Relaxed point defects in Ge2Li4CdTe2Se5 (Cc)

Each is one defect in a periodic cell, named by the atoms that it adds and removes. Nearby atoms may have rearranged, and its site needn't be the most stable one. Unless it was free, the lattice is the bulk crystal's, which may come from another functional.

One Se vacancy (Cd4Ge8Li16Se19Te8, charge +1, atomic moments summing to 0.6 μB), relaxed in r2SCAN+rVV10:
55
Lattice="-9.3199 -3.5533 -0.0246 0.6346 0 -10.8841 9.3199 -10.6599 0.0246" pbc="T T T"
Se 3.837 -8.206 -10.581
Ge -4.713 -2.316 -10.535
Ge 4.544 -6.007 -10.313
Se 8.032 -9.357 -9.947
Se -1.315 -5.812 -9.936
Cd -0.755 -8.397 -9.448
Cd -0.806 -1.247 -9.355
Te 2.53 -11.845 -9.266
Te 2.508 -4.685 -9.248
Te -3.136 -9.328 -8.366
Li 3.19 -9.17 -8.362
Te -3.214 -2.182 -8.402
Li -6.194 -5.776 -8.186
Li 7.029 -8.316 -7.754
Li -2.251 -4.669 -7.767
Se 1.014 -8.256 -7.456
Se 1.024 -1.157 -7.421
Li 1.729 -13.027 -6.831
Li 1.747 -5.955 -6.807
Se 5.02 -9.524 -6.717
Se -4.246 -5.865 -6.701
Se -0.272 -11.619 -6.216
Se -0.281 -4.576 -6.175
Li -3.765 -8.217 -5.945
Li 5.566 -11.806 -5.825
Ge 0.249 -9.412 -5.555
Ge 0.277 -2.375 -5.54
Se 3.623 -6.06 -5.187
Se -5.785 -2.467 -5.176
Ge 4.258 -8.285 -4.898
Ge -5.087 -4.664 -4.88
Se -1.643 -8.42 -4.543
Se -1.539 -1.263 -4.539
Cd 8.337 -9.343 -4.01
Cd -1.17 -5.852 -4.024
Te 2.174 -9.49 -3.785
Te 2.261 -2.551 -3.817
Li 2.93 -12.077 -2.974
Li 2.84 -5.245 -2.978
Te 5.913 -8.533 -2.925
Te -3.457 -4.728 -2.875
Li -2.591 -9.542 -2.356
Li -2.535 -2.205 -2.348
Se 0.768 -12.977 -1.997
Se 0.611 -5.932 -2.004
Li 1.073 -1.201 -1.765
Se 4.781 -11.637 -1.38
Se -4.674 -8.429 -1.354
Li 1.381 -8.246 -1.377
Se -0.611 -9.663 -0.744
Li -3.765 -6.277 -0.691
Se -0.646 -2.539 -0.637
Li 5.254 -9.394 -0.386
Ge -0.065 -11.86 -0.082
Ge -0.1 -4.77 -0.095

One interstitial Se atom (Cd4Ge8Li16Se21Te8, charge -1, atomic moments summing to 0.6 μB), loosely relaxed in r2SCAN+rVV10:
57
Lattice="-9.3199 -3.5533 -0.0246 0.6346 0 -10.8841 9.3199 -10.6599 0.0246" pbc="T T T"
Se 3.916 -8.186 -10.593
Se -5.304 -4.596 -10.618
Ge -4.749 -2.346 -10.384
Ge 4.569 -5.951 -10.347
Se -1.321 -5.762 -10.064
Se 7.957 -9.297 -10.015
Cd -0.719 -1.16 -9.468
Cd -0.809 -8.306 -9.436
Te 2.479 -11.741 -9.302
Te 2.535 -4.637 -9.286
Te -3.136 -9.361 -8.359
Li 3.185 -9.124 -8.405
Li -5.946 -5.514 -8.354
Te -3.149 -1.995 -8.408
Li -1.939 -4.431 -7.983
Li 7.008 -8.36 -7.775
Se 1.073 -1.199 -7.624
Se 1.007 -8.281 -7.463
Li 1.694 -13.125 -6.972
Se -3.796 -5.737 -7.03
Li 1.774 -5.937 -6.836
Se 4.968 -9.506 -6.727
Se -0.296 -11.704 -6.225
Se -0.184 -4.527 -6.229
Li -3.841 -8.099 -5.985
Li 5.236 -11.835 -5.946
Ge 0.225 -9.487 -5.581
Ge 0.2 -2.241 -5.482
Se -5.886 -2.682 -5.217
Se 3.591 -6.135 -5.145
Ge -4.712 -4.705 -5.129
Ge 4.199 -8.349 -4.869
Se -6.113 -6.569 -4.921
Se -1.923 -1.264 -4.749
Se -1.633 -8.407 -4.613
Cd 8.118 -9.498 -4.089
Cd -0.974 -5.839 -4.122
Te 2.163 -9.682 -3.807
Te 1.479 -2.576 -3.06
Li 2.83 -12.417 -2.964
Te -3.272 -4.753 -3
Te 5.869 -8.413 -2.9
Li 2.833 -5.11 -2.939
Li -2.602 -2.176 -2.482
Li -2.594 -9.427 -2.413
Se 0.558 -13.057 -2.018
Se 0.677 -6.125 -1.988
Se 4.628 -11.823 -1.364
Li 1.48 -8.394 -1.376
Se -4.62 -8.313 -1.339
Li -8.056 -4.478 -0.901
Se -0.632 -9.57 -0.752
Se -0.697 -2.573 -0.76
Li -4.06 -5.961 -0.677
Li 5.209 -9.548 -0.519
Ge -0.139 -11.796 -0.154
Ge -0.047 -4.811 -0.172

One interstitial Cd atom (Cd5Ge8Li16Se20Te8, charge +2), loosely relaxed in r2SCAN+rVV10:
57
Lattice="-9.3199 -3.5533 -0.0246 0.6346 0 -10.8841 9.3199 -10.6599 0.0246" pbc="T T T"
Se 3.959 -8.308 -10.642
Se -5.334 -4.666 -10.648
Ge 4.644 -6.101 -10.387
Ge -4.729 -2.365 -10.378
Se 8.046 -9.404 -9.955
Se -1.318 -5.906 -10.035
Cd -0.645 -1.262 -9.569
Cd -0.73 -8.475 -9.492
Te 2.53 -11.84 -9.213
Te 2.44 -5.071 -9.246
Cd -6.251 -6.052 -8.547
Te -3.118 -9.368 -8.387
Li 3.231 -9.141 -8.394
Te -3.038 -2.174 -8.416
Li -2.177 -4.75 -7.908
Li 6.968 -8.373 -7.78
Se 1.01 -8.353 -7.475
Li -5.233 -3.552 -7.524
Se 1.029 -1.15 -7.431
Li 1.582 -12.982 -6.727
Se 4.992 -9.564 -6.706
Li 1.684 -6.103 -6.691
Se -4.267 -5.866 -6.731
Se -0.263 -4.591 -6.251
Se -0.389 -11.672 -6.192
Li -3.781 -8.294 -5.978
Li 5.607 -11.81 -5.86
Ge 0.222 -9.484 -5.568
Ge 0.276 -2.422 -5.531
Se 3.605 -6.102 -5.188
Se -5.742 -2.553 -5.239
Ge 4.231 -8.331 -4.888
Ge -5.112 -4.774 -4.783
Se -1.655 -8.442 -4.595
Se -1.55 -1.319 -4.578
Cd -1.073 -5.92 -4.097
Cd 8.246 -9.397 -3.973
Te 2.151 -9.565 -3.803
Te 2.217 -2.586 -3.775
Li 2.817 -12.175 -2.997
Li 2.909 -5.296 -2.954
Te 5.868 -8.51 -2.9
Te -3.378 -4.883 -2.925
Li -2.576 -9.512 -2.378
Li -2.521 -2.336 -2.367
Se 0.664 -6.038 -2.064
Se 0.703 -13.146 -2
Se 4.691 -11.914 -1.355
Li 1.446 -8.336 -1.379
Li -7.843 -4.789 -1.43
Se -4.638 -8.365 -1.331
Se -0.56 -9.738 -0.775
Se -0.515 -2.639 -0.763
Li -4.032 -6.094 -0.552
Li 5.298 -9.639 -0.486
Ge -0.107 -4.889 -0.178
Ge -0.052 -11.94 -0.129

Se in place of one Cd atom (Cd3Ge8Li16Se21Te8, charge +2), relaxed in r2SCAN+rVV10:
56
Lattice="-9.3199 -3.5533 -0.0246 0.6346 0 -10.8841 9.3199 -10.6599 0.0246" pbc="T T T"
Se 3.752 -8.139 -10.659
Se -5.385 -4.586 -10.587
Ge -4.82 -2.343 -10.462
Ge 4.515 -5.957 -10.352
Se 7.983 -9.388 -10.018
Se -1.35 -5.836 -9.977
Se -0.682 -1.14 -9.523
Cd -0.803 -8.397 -9.39
Te 2.525 -11.739 -9.199
Te 2.509 -4.624 -9.215
Te -2.962 -2.057 -8.468
Te -3.146 -9.47 -8.396
Li 3.193 -9.016 -8.4
Li -6.126 -5.529 -8.395
Li -2.211 -4.769 -7.778
Li 6.966 -8.399 -7.591
Se 0.992 -8.257 -7.441
Se 0.97 -1.199 -7.34
Li 1.73 -13.044 -6.831
Se -4.249 -5.973 -6.811
Li 1.763 -5.949 -6.802
Se 4.911 -9.541 -6.688
Se -0.259 -11.665 -6.211
Se -0.261 -4.589 -6.156
Li -3.76 -8.301 -5.983
Li 5.758 -11.667 -5.748
Ge 0.248 -9.442 -5.549
Se -5.529 -2.51 -5.491
Ge 0.264 -2.422 -5.426
Se 3.591 -6.071 -5.14
Ge -4.985 -4.733 -4.989
Ge 4.187 -8.299 -4.846
Se -1.644 -8.465 -4.548
Se -1.515 -1.297 -4.396
Cd 8.3 -9.345 -4.002
Cd -1.112 -5.922 -4.039
Te 2.3 -2.413 -3.777
Te 2.132 -9.551 -3.743
Li 2.937 -12.224 -3.191
Te 5.887 -8.548 -2.915
Li 2.932 -5.11 -2.939
Te -3.424 -4.866 -2.945
Li -2.66 -9.54 -2.383
Li -2.722 -2.321 -2.374
Se 0.755 -13.07 -2.018
Se 0.66 -5.792 -2.011
Li 1.25 -8.195 -1.423
Li -7.89 -4.742 -1.379
Se 4.639 -11.761 -1.341
Se -4.607 -8.302 -1.292
Se -0.703 -9.723 -0.703
Se -0.725 -2.56 -0.737
Li 5.074 -9.466 -0.485
Li -4.096 -5.989 -0.529
Ge 0.035 -11.87 -0.152
Ge -0.099 -4.811 -0.024

Te in place of one Ge atom (Cd4Ge7Li16Se20Te9, charge +1, atomic moments summing to 0.6 μB), loosely relaxed in r2SCAN+rVV10:
56
Lattice="-9.3199 -3.5533 -0.0246 0.6346 0 -10.8841 9.3199 -10.6599 0.0246" pbc="T T T"
Se -5.446 -4.571 -10.655
Se 3.944 -8.126 -10.593
Ge 4.472 -5.876 -10.351
Ge -4.745 -2.37 -10.302
Se -1.361 -5.818 -10.153
Se 8.037 -9.349 -9.873
Cd -0.757 -8.327 -9.477
Te 2.403 -4.68 -9.268
Cd -0.708 -1.253 -9.341
Te 2.536 -11.748 -9.18
Li -6.022 -5.701 -8.514
Li 3.152 -9.062 -8.41
Te -3.22 -9.073 -8.345
Te -3.091 -2.313 -8.316
Li -2.227 -4.867 -7.954
Li 7.019 -8.163 -7.753
Se 0.962 -8.253 -7.434
Se 1.168 -1.208 -7.373
Se -4.06 -6.395 -7.057
Li 1.72 -13.006 -6.802
Se 5.016 -9.366 -6.783
Li 1.718 -5.951 -6.835
Se -0.305 -4.562 -6.285
Se -0.309 -11.661 -6.212
Li 5.613 -11.645 -6.013
Li -3.722 -8.424 -5.633
Ge 0.272 -9.482 -5.544
Ge 0.235 -2.387 -5.533
Se 3.514 -6.078 -5.152
Te -5.162 -4.692 -5.161
Se 3.576 -12.837 -5.121
Ge 4.235 -8.28 -4.884
Se -1.622 -1.275 -4.611
Se -1.545 -8.471 -4.434
Cd -1.028 -5.888 -4.143
Cd 8.253 -9.382 -4.006
Te 2.223 -9.605 -3.801
Te 1.987 -2.614 -3.621
Te -3.4 -4.856 -3.031
Te 5.885 -8.461 -2.911
Li 2.883 -5.226 -2.928
Li 2.883 -12.225 -2.796
Li -2.625 -2.254 -2.395
Li -2.592 -9.504 -2.248
Se 0.648 -5.948 -2.05
Se 0.651 -13.023 -1.972
Li 1.439 -8.278 -1.383
Li -7.984 -4.673 -1.35
Se -4.647 -8.272 -1.327
Se 4.716 -11.794 -1.209
Se -0.582 -9.666 -0.693
Se -0.677 -2.511 -0.72
Li -4.185 -5.938 -0.581
Li 5.29 -9.491 -0.422
Ge -0.124 -4.739 -0.186
Ge -0.057 -11.873 -0.04

Cd in place of one Se atom (Cd5Ge8Li16Se19Te8, charge +1, atomic moments summing to 0.6 μB), relaxed in r2SCAN+rVV10:
56
Lattice="-9.3199 -3.5533 -0.0246 0.6346 0 -10.8841 9.3199 -10.6599 0.0246" pbc="T T T"
Ge 0.553 -4.69 -10.875
Se 3.799 -8.024 -10.572
Ge -4.737 -2.741 -10.481
Ge 4.566 -5.858 -10.173
Se 7.892 -9.329 -10.008
Se -1.481 -5.771 -9.987
Cd -0.918 -1.193 -9.359
Te 2.494 -11.965 -9.315
Cd -0.82 -8.337 -9.27
Te 2.62 -4.442 -9.139
Li 3.139 -9.231 -8.414
Li -6.168 -5.351 -8.397
Te -3.278 -2.14 -8.323
Te -3.126 -9.4 -8.218
Li 6.962 -8.413 -7.764
Li -2.367 -4.622 -7.773
Se 1.023 -8.172 -7.38
Se 0.946 -1.027 -7.423
Li 1.708 -12.921 -6.787
Li 1.84 -5.851 -6.79
Se -4.356 -5.836 -6.751
Se 4.928 -9.519 -6.676
Se -0.278 -4.504 -6.318
Se -0.335 -11.545 -6.238
Li -3.835 -8.155 -5.895
Li 5.552 -11.778 -5.74
Ge 0.275 -2.324 -5.585
Ge 0.214 -9.366 -5.507
Se -5.813 -2.451 -5.112
Se 3.584 -6.011 -5.036
Ge 4.187 -8.263 -4.859
Ge -5.164 -4.666 -4.9
Se -1.68 -8.359 -4.462
Se -1.505 -1.249 -4.431
Cd -1.114 -5.755 -4.205
Cd 8.229 -9.223 -4.039
Te 2.205 -2.542 -3.811
Te 2.135 -9.523 -3.743
Li 2.927 -12.141 -2.871
Te 5.803 -8.591 -2.871
Te -3.476 -4.839 -2.911
Li 2.834 -5.235 -2.79
Li 0.354 -1.091 -2.377
Li -2.688 -9.663 -2.328
Li -2.586 -2.321 -2.257
Se 0.66 -12.856 -2.044
Se 0.473 -5.918 -1.996
Li 1.346 -8.217 -1.374
Li -1.976 -7.029 -1.398
Se 4.734 -11.892 -1.232
Se -4.601 -8.157 -1.196
Se -0.677 -9.575 -0.624
Se -0.635 -2.467 -0.587
Li 5.045 -9.561 -0.379
Cd -4.705 -5.464 -0.189
Ge -0.156 -11.856 -0.062

Cd in place of one Te atom (Cd5Ge8Li16Se20Te7, charge -4), loosely relaxed in r2SCAN+rVV10:
56
Lattice="-9.3199 -3.5533 -0.0246 0.6346 0 -10.8841 9.3199 -10.6599 0.0246" pbc="T T T"
Ge 0.821 -11.909 -10.797
Se 3.962 -8.189 -10.571
Se -5.539 -4.538 -10.575
Ge 4.248 -12.76 -10.296
Ge 4.558 -5.94 -10.301
Se 7.923 -9.317 -10.127
Se -1.406 -5.766 -10.088
Cd -0.677 -8.322 -9.669
Cd -0.959 -1.119 -9.47
Te 2.478 -4.639 -9.22
Cd 2.48 -11.302 -8.365
Te -3.059 -9.267 -8.396
Li -6.079 -5.563 -8.442
Te -3.124 -2.343 -8.386
Li 3.352 -8.47 -8.179
Li 6.969 -8.421 -7.915
Li -2.275 -4.807 -7.799
Se 0.983 -8.172 -7.686
Se 0.977 -1.345 -7.513
Li 1.645 -5.969 -6.86
Se -4.341 -5.932 -6.692
Li 1.541 -13.315 -6.609
Se 4.985 -9.47 -6.627
Se -0.413 -11.906 -6.407
Se -0.361 -4.664 -6.084
Li 5.576 -11.849 -6.048
Li -3.899 -8.265 -5.924
Ge 0.196 -9.51 -5.583
Ge 0.167 -2.415 -5.569
Se 3.503 -6.123 -5.195
Se -5.768 -2.495 -5.244
Ge -5.11 -4.694 -4.864
Ge 4.276 -8.31 -4.704
Se -1.674 -1.341 -4.572
Se -1.92 -8.41 -4.49
Cd 8.372 -9.412 -4.088
Cd -1.24 -6.01 -3.932
Te 2.139 -2.458 -3.795
Te 2.366 -9.54 -3.546
Li 2.853 -5.105 -3.013
Li 2.981 -12.164 -2.928
Te 6.107 -8.314 -2.895
Te -3.491 -4.796 -2.851
Li -2.545 -9.347 -2.275
Li -2.503 -2.324 -2.345
Se 0.747 -13.021 -2.124
Se 0.651 -5.907 -1.984
Se 4.855 -11.908 -1.351
Li -7.893 -4.621 -1.425
Se -4.673 -8.301 -1.324
Li 1.427 -8.244 -1.309
Se -0.542 -9.684 -0.828
Li 5.238 -9.583 -0.674
Se -0.584 -2.476 -0.713
Li -4.312 -5.929 -0.501
Ge -0.126 -4.699 -0.101

Cd in place of one Te atom (Cd5Ge8Li16Se20Te7, charge +3, atomic moments summing to 0.6 μB), loosely relaxed in r2SCAN+rVV10:
56
Lattice="-9.3199 -3.5533 -0.0246 0.6346 0 -10.8841 9.3199 -10.6599 0.0246" pbc="T T T"
Ge 0.579 -4.853 -10.86
Se 4 -8.068 -10.753
Li -3.531 -6.1 -10.624
Ge -4.687 -2.235 -10.546
Ge 4.638 -5.911 -10.154
Se 8.087 -9.324 -10.009
Se -1.224 -5.857 -9.845
Cd -0.661 -1.178 -9.478
Te 2.574 -11.715 -9.361
Cd -0.705 -8.425 -9.208
Te 2.557 -4.614 -9.15
Li -6.161 -5.447 -8.84
Li 3.246 -9.079 -8.521
Te -3.054 -2.142 -8.544
Te -3.113 -9.367 -8.173
Li -2.245 -4.597 -7.865
Li 7.06 -8.386 -7.792
Se 1.156 -8.18 -7.376
Se 1.143 -0.941 -7.415
Se -4.237 -5.909 -7.225
Li 1.936 -12.68 -6.763
Se 4.973 -9.462 -6.771
Li 1.784 -5.821 -6.752
Se -0.233 -11.553 -6.291
Se -0.326 -4.434 -6.289
Li 5.796 -11.703 -6.042
Ge -5.728 -4.566 -6.004
Li -4.032 -8.088 -5.874
Ge 0.338 -2.282 -5.563
Ge 0.316 -9.395 -5.533
Se -5.433 -2.416 -5.237
Ge 4.202 -8.311 -4.91
Se 3.428 -6.073 -4.886
Se -1.567 -8.24 -4.62
Se -1.479 -1.226 -4.522
Te 2.586 -2.754 -4.269
Cd -0.322 -5.988 -4.23
Cd 8.267 -9.277 -4.137
Te 2.206 -9.617 -3.739
Li 2.926 -12.314 -3.037
Te 5.934 -8.328 -2.981
Li -2.5 -9.317 -2.455
Li -2.458 -2.257 -2.373
Li 3.603 -6.585 -2.33
Se 0.654 -12.806 -2.114
Se 0.929 -5.804 -1.928
Se 4.789 -11.761 -1.494
Cd 2.379 -3.288 -1.542
Li 1.32 -8.305 -1.338
Se -4.581 -8.156 -1.163
Li -8.254 -4.21 -0.964
Se -0.481 -2.617 -0.734
Se -0.731 -9.519 -0.638
Li 5.367 -9.501 -0.554
Ge -0.076 -11.724 -0.158
Se -5.985 -4.521 -0.152

Cd in place of one Te atom (Cd5Ge8Li16Se20Te7, charge -3, atomic moments summing to 0.6 μB), loosely relaxed in r2SCAN+rVV10:
56
Lattice="-9.3199 -3.5533 -0.0246 0.6346 0 -10.8841 9.3199 -10.6599 0.0246" pbc="T T T"
Ge 0.813 -11.901 -10.779
Se 3.911 -8.201 -10.578
Se -5.541 -4.529 -10.586
Ge 4.261 -12.767 -10.326
Ge 4.542 -5.957 -10.327
Se 7.924 -9.319 -10.096
Se -1.371 -5.786 -10.057
Cd -0.71 -8.355 -9.637
Cd -0.932 -1.134 -9.473
Te 2.476 -4.679 -9.218
Cd 2.573 -11.396 -8.394
Te -3.093 -9.289 -8.412
Li -6.088 -5.555 -8.438
Te -3.12 -2.33 -8.415
Li 3.328 -8.498 -8.167
Li 6.991 -8.382 -7.918
Li -2.298 -4.789 -7.803
Se 0.941 -8.212 -7.575
Se 0.984 -1.256 -7.497
Li 1.644 -5.968 -6.817
Se -4.331 -5.959 -6.695
Li 1.514 -13.226 -6.567
Se 5.019 -9.46 -6.65
Se -0.448 -11.774 -6.277
Li 5.576 -11.857 -6.063
Se -0.348 -4.61 -6.135
Li -3.846 -8.29 -5.944
Ge 0.236 -9.506 -5.572
Ge 0.179 -2.368 -5.575
Se -5.746 -2.515 -5.258
Se 3.523 -6.103 -5.186
Ge -5.106 -4.717 -4.873
Ge 4.281 -8.299 -4.753
Se -1.756 -8.414 -4.571
Se -1.684 -1.332 -4.573
Cd 8.288 -9.427 -3.996
Cd -1.166 -5.945 -3.979
Te 2.133 -2.444 -3.794
Te 2.319 -9.581 -3.646
Li 2.951 -12.243 -2.959
Li 2.857 -5.076 -3.001
Te 6.012 -8.295 -2.86
Te -3.469 -4.871 -2.869
Li -2.536 -9.322 -2.315
Li -2.523 -2.36 -2.348
Se 0.719 -13.014 -2.099
Se 0.67 -5.914 -1.995
Se 4.822 -11.909 -1.402
Li 1.397 -8.262 -1.352
Li -7.906 -4.623 -1.422
Se -4.673 -8.272 -1.31
Se -0.563 -9.678 -0.812
Se -0.585 -2.498 -0.719
Li 5.219 -9.613 -0.616
Li -4.286 -5.906 -0.457
Ge -0.117 -4.714 -0.11

Cd in place of one Li atom (Cd5Ge8Li15Se20Te8, charge +1), loosely relaxed in r2SCAN+rVV10:
56
Lattice="-9.3199 -3.5533 -0.0246 0.6346 0 -10.8841 9.3199 -10.6599 0.0246" pbc="T T T"
Se 3.893 -8.182 -10.607
Se -5.402 -4.635 -10.629
Ge -4.818 -2.39 -10.393
Ge 4.552 -5.966 -10.332
Se -1.314 -5.872 -10.053
Se 8.002 -9.318 -9.976
Cd -0.724 -1.19 -9.499
Cd -0.755 -8.46 -9.436
Te 2.488 -11.779 -9.224
Te 2.515 -4.668 -9.231
Te -3.153 -9.295 -8.354
Li 3.211 -9.126 -8.397
Li -6.137 -5.583 -8.448
Te -3.152 -2.067 -8.391
Li 7.03 -8.283 -7.76
Cd -2.301 -4.698 -7.825
Se 1.018 -8.292 -7.46
Se 1.017 -1.177 -7.466
Li 1.794 -6 -6.863
Li 1.726 -13.065 -6.828
Se 5.009 -9.456 -6.712
Se -4.357 -5.976 -6.712
Se -0.274 -11.668 -6.216
Se -0.2 -4.597 -6.14
Li 5.533 -11.741 -5.855
Li -3.763 -8.297 -5.893
Ge 0.267 -9.468 -5.558
Ge 0.266 -2.321 -5.555
Se -5.748 -2.475 -5.201
Se 3.564 -6.048 -5.147
Ge 4.235 -8.266 -4.869
Ge -5.091 -4.679 -4.871
Se -1.611 -8.441 -4.561
Se -1.603 -1.303 -4.57
Cd 8.249 -9.384 -4.027
Cd -1.09 -5.911 -3.994
Te 2.186 -9.544 -3.783
Te 2.208 -2.467 -3.792
Li 2.875 -12.185 -2.955
Te 5.894 -8.462 -2.912
Li 2.882 -5.136 -2.931
Te -3.408 -4.851 -2.937
Li -2.595 -9.476 -2.35
Li -2.595 -2.309 -2.357
Se 0.679 -13.047 -2.019
Se 0.666 -5.935 -1.98
Li 1.421 -8.262 -1.378
Li -7.891 -4.703 -1.41
Se 4.69 -11.828 -1.282
Se -4.624 -8.316 -1.307
Se -0.593 -9.654 -0.755
Se -0.604 -2.534 -0.749
Li 5.227 -9.515 -0.478
Li -4.117 -5.999 -0.549
Ge -0.072 -11.867 -0.129
Ge -0.057 -4.73 -0.097

Ge in place of one Se atom (Cd4Ge9Li16Se19Te8, charge -3, atomic moments summing to 0.6 μB), loosely relaxed in r2SCAN+rVV10:
56
Lattice="-9.3199 -3.5533 -0.0246 0.6346 0 -10.8841 9.3199 -10.6599 0.0246" pbc="T T T"
Se 3.902 -8.136 -10.633
Se -5.533 -4.535 -10.643
Ge -4.838 -2.318 -10.372
Se 7.926 -9.397 -10.198
Ge 4.613 -5.946 -10.177
Se -1.514 -5.784 -9.878
Te 2.439 -11.645 -9.36
Cd -0.754 -8.255 -9.381
Cd -0.624 -1.273 -9.391
Te 2.697 -4.579 -9.048
Li 3.191 -9.05 -8.43
Te -3.176 -2.111 -8.42
Te -2.95 -9.591 -8.28
Li -6.078 -5.333 -8.342
Li 7.168 -8.683 -7.823
Li -2.293 -4.667 -7.713
Se 1.051 -8.25 -7.469
Ge 0.931 -0.815 -7.392
Li 2.37 -12.931 -6.91
Li 1.751 -5.956 -6.803
Se 4.954 -9.517 -6.708
Se -4.325 -5.823 -6.665
Se -0.048 -12.877 -6.541
Se -0.237 -4.507 -6.217
Li -3.753 -8.211 -6.03
Li 5.589 -11.806 -5.878
Ge 0.051 -9.73 -5.728
Ge 0.192 -2.247 -5.567
Se 3.605 -6.003 -5.14
Se -5.614 -2.475 -4.958
Ge 4.187 -8.259 -4.875
Ge -5.098 -4.746 -4.736
Se -1.653 -8.294 -4.645
Se -1.76 -1.571 -4.372
Cd 8.199 -9.682 -4.152
Cd -1.01 -5.833 -4.081
Te 2.148 -9.513 -3.846
Te 2.127 -2.435 -3.688
Te 6.026 -8.326 -3.054
Li 2.831 -12.011 -2.919
Li 2.887 -5.089 -2.889
Te -3.404 -5.048 -2.823
Li -2.586 -9.269 -2.475
Li -2.685 -2.516 -2.194
Se 0.65 -12.932 -2.11
Se 0.681 -5.937 -2.046
Li 1.429 -8.235 -1.469
Li -8.039 -4.614 -1.412
Se 4.686 -11.83 -1.308
Se -4.614 -8.305 -1.192
Se -0.654 -9.537 -0.76
Se -0.665 -2.505 -0.755
Li 5.187 -9.434 -0.709
Li -4.211 -5.985 -0.381
Ge -0.197 -11.792 -0.224
Ge -0.093 -4.766 -0.017
